Relaxed crystal structures

Sm5Zn (C2/m), relaxed in r2SCAN:
{"group": "C2/m", "cell": {"a": 12.412, "b": 3.733, "c": 8.611, "beta": 112.6}, "sites": [["Sm", "2a", 0, 0, 0], ["Sm", "4i", 0.3351, 0, 0.2067], ["Sm", "4i", 0.3615, 0, 0.6382], ["Zn", "2c", 0, 0, 0.5]]}

Sm5Zn (Cmcm), relaxed in r2SCAN:
{"group": "Cmcm", "cell": {"a": 3.705, "b": 12.857, "c": 15.47}, "sites": [["Sm", "8f", 0, 0.1698, 0.0686], ["Sm", "8f", 0, 0.444, 0.1158], ["Sm", "4c", 0, 0.7553, 0.25], ["Zn", "4c", 0, 0.0522, 0.25]]}

Sm (R-3m), relaxed in r2SCAN:
{"group": "R-3m", "cell": {"a": 3.68, "c": 26.45}, "sites": [["Sm", "3a", 0, 0, 0], ["Sm", "6c", 0, 0, 0.2225]]}
